Relaxed crystal structures

ZrTiS6 (P21/m), relaxed in r2SCAN+rVV10:
{"group": "P2_1/m", "cell": {"a": 5.079, "b": 3.524, "c": 17.844, "beta": 97.39}, "sites": [["Ti", "2e", 0.2141, 0.25, 0.1694], ["S", "2e", 0.0303, 0.25, 0.4127], ["S", "2e", 0.623, 0.25, 0.4143], ["S", "2e", 0.7344, 0.25, 0.2169], ["Zr", "2e", 0.2171, 0.25, 0.6769], ["S", "2e", 0.0255, 0.25, 0.9128], ["S", "2e", 0.6261, 0.25, 0.9147], ["S", "2e", 0.7412, 0.25, 0.731]]}

Pt2TiS6 (P-3m1), relaxed in r2SCAN+rVV10:
{"group": "P-3m1", "cell": {"a": 3.507, "c": 16.233}, "sites": [["Ti", "1a", 0, 0, 0], ["S", "2d", "1/3", "2/3", 0.0843], ["Pt", "2c", 0, 0, 0.3378], ["S", "2d", "1/3", "2/3", 0.4147], ["S", "2d", "1/3", "2/3", 0.7395]]}

Pt2TiS6 (P-31m), relaxed in r2SCAN+rVV10:
{"group": "P-31m", "cell": {"a": 6.033, "c": 11.102}, "sites": [["Pt", "1a", 0, 0, 0], ["Ti", "2c", "1/3", "2/3", 0], ["S", "6k", 0.3295, 0, 0.1235], ["Pt", "1b", 0, 0, 0.5], ["Pt", "2d", "1/3", "2/3", 0.5], ["S", "6k", 0.3336, 0, 0.614]]}

Pt3ZrTi2S12 (P-31m), relaxed in r2SCAN+rVV10:
{"group": "P-31m", "cell": {"a": 6.103, "c": 11.041}, "sites": [["Zr", "1a", 0, 0, 0], ["Ti", "2c", "1/3", "2/3", 0], ["S", "6k", 0.3475, 0, 0.1276], ["Pt", "1b", 0, 0, 0.5], ["Pt", "2d", "1/3", "2/3", 0.5], ["S", "6k", 0.3332, 0, 0.6126]]}

TiWS5 (Pmn21), relaxed in r2SCAN+rVV10:
{"group": "Pmn2_1", "cell": {"a": 3.29, "b": 15.149, "c": 5.325}, "sites": [["Ti", "2a", 0, 0.9146, 0.25], ["S", "2a", 0, 0.1856, 0.5586], ["S", "2a", 0, 0.1854, 0.9421], ["S", "2a", 0, 0.9679, 0.7503], ["W", "2a", 0, 0.5, 0.5833], ["S", "2a", 0, 0.3975, 0.2458], ["S", "2a", 0, 0.6031, 0.2457]]}

Ti2WS8 (Pm), relaxed in rev-vdW-DF2:
{"group": "Pm", "cell": {"a": 5.213, "b": 3.327, "c": 23.85, "beta": 92.68}, "sites": [["W", "1a", 0.585, 0, 0], ["W", "1b", 0.085, 0.5, 0], ["S", "1a", 0.2585, 0, 0.0663], ["S", "1a", 0.2304, 0, 0.9341], ["S", "1b", 0.7586, 0.5, 0.0659], ["S", "1b", 0.7301, 0.5, 0.9338], ["Ti", "1a", 0.3048, 0, 0.2627], ["S", "1a", 0.6457, 0, 0.4365], ["S", "1a", 0.0413, 0, 0.4351], ["S", "1a", 0.8117, 0, 0.2975], ["Ti", "1b", 0.8274, 0.5, 0.3725], ["S", "1b", 0.0934, 0.5, 0.1993], ["S", "1b", 0.4892, 0.5, 0.1994], ["S", "1b", 0.321, 0.5, 0.3377], ["Ti", "1a", 0.1694, 0, 0.6275], ["S", "1a", 0.508, 0, 0.8008], ["S", "1a", 0.9036, 0, 0.8006], ["S", "1a", 0.6756, 0, 0.6624], ["Ti", "1b", 0.6916, 0.5, 0.7374], ["S", "1b", 0.9554, 0.5, 0.5649], ["S", "1b", 0.351, 0.5, 0.5635], ["S", "1b", 0.1851, 0.5, 0.7025]]}

TiMoS5 (Pmn21), relaxed in rev-vdW-DF2:
{"group": "Pmn2_1", "cell": {"a": 3.293, "b": 15.059, "c": 5.292}, "sites": [["Ti", "2a", 0, 0.9137, 0.25], ["S", "2a", 0, 0.187, 0.5552], ["S", "2a", 0, 0.1868, 0.9452], ["S", "2a", 0, 0.9673, 0.7501], ["Mo", "2a", 0, 0.5, 0.5847], ["S", "2a", 0, 0.3964, 0.2465], ["S", "2a", 0, 0.6042, 0.2462]]}

Ti2WMoS10 (Pmn21), relaxed in rev-vdW-DF2:
{"group": "Pmn2_1", "cell": {"a": 3.29, "b": 30.159, "c": 5.303}, "sites": [["Ti", "2a", 0, 0.2066, 0.2505], ["S", "2a", 0, 0.343, 0.5558], ["S", "2a", 0, 0.3428, 0.9451], ["S", "2a", 0, 0.2333, 0.7502], ["Ti", "2a", 0, 0.7073, 0.25], ["S", "2a", 0, 0.8437, 0.5559], ["S", "2a", 0, 0.8436, 0.9452], ["S", "2a", 0, 0.734, 0.7506], ["Mo", "2a", 0, 0, 0.5844], ["S", "2a", 0, 0.9483, 0.2464], ["S", "2a", 0, 0.052, 0.2461], ["W", "2a", 0, 0.5, 0.5843], ["S", "2a", 0, 0.448, 0.2462], ["S", "2a", 0, 0.5523, 0.2459]]}

Ti2WS8 (Pm), relaxed in r2SCAN+rVV10:
{"group": "Pm", "cell": {"a": 5.231, "b": 3.332, "c": 23.924, "beta": 92.81}, "sites": [["W", "1a", 0.585, 0, 0], ["W", "1b", 0.085, 0.5, 0.0001], ["S", "1a", 0.2598, 0, 0.0654], ["S", "1a", 0.2305, 0, 0.935], ["S", "1b", 0.7597, 0.5, 0.0651], ["S", "1b", 0.7304, 0.5, 0.9346], ["Ti", "1a", 0.308, 0, 0.2631], ["S", "1a", 0.6526, 0, 0.436], ["S", "1a", 0.0424, 0, 0.4348], ["S", "1a", 0.8149, 0, 0.2979], ["Ti", "1b", 0.8309, 0.5, 0.3722], ["S", "1b", 0.0988, 0.5, 0.1998], ["S", "1b", 0.4887, 0.5, 0.1999], ["S", "1b", 0.3246, 0.5, 0.3373], ["Ti", "1a", 0.1673, 0, 0.6279], ["S", "1a", 0.5097, 0, 0.8003], ["S", "1a", 0.8996, 0, 0.8], ["S", "1a", 0.6734, 0, 0.6627], ["Ti", "1b", 0.6897, 0.5, 0.737], ["S", "1b", 0.9558, 0.5, 0.5653], ["S", "1b", 0.3456, 0.5, 0.564], ["S", "1b", 0.1833, 0.5, 0.7021]]}

Ti2WS8 (P21/m), relaxed in r2SCAN+rVV10:
{"group": "P2_1/m", "cell": {"a": 5.229, "b": 3.333, "c": 47.556, "beta": 90.13}, "sites": [["W", "2e", 0.9134, 0.25, 0.0655], ["W", "2e", 0.4135, 0.75, 0.0655], ["S", "2e", 0.5727, 0.25, 0.0328], ["S", "2e", 0.574, 0.25, 0.0984], ["S", "2e", 0.0728, 0.75, 0.0327], ["S", "2e", 0.0742, 0.75, 0.0982], ["Ti", "2e", 0.5804, 0.25, 0.1977], ["S", "2e", 0.888, 0.25, 0.2846], ["S", "2e", 0.2782, 0.25, 0.2839], ["S", "2e", 0.0799, 0.25, 0.2152], ["Ti", "2e", 0.0801, 0.75, 0.2525], ["S", "2e", 0.3846, 0.75, 0.1659], ["S", "2e", 0.7748, 0.75, 0.1659], ["S", "2e", 0.581, 0.75, 0.235], ["Ti", "2e", 0.3616, 0.25, 0.3809], ["S", "2e", 0.6675, 0.25, 0.4679], ["S", "2e", 0.0578, 0.25, 0.4672], ["S", "2e", 0.8594, 0.25, 0.3985], ["Ti", "2e", 0.8593, 0.75, 0.4358], ["S", "2e", 0.1631, 0.75, 0.3495], ["S", "2e", 0.5534, 0.75, 0.3489], ["S", "2e", 0.3615, 0.75, 0.4182]]}
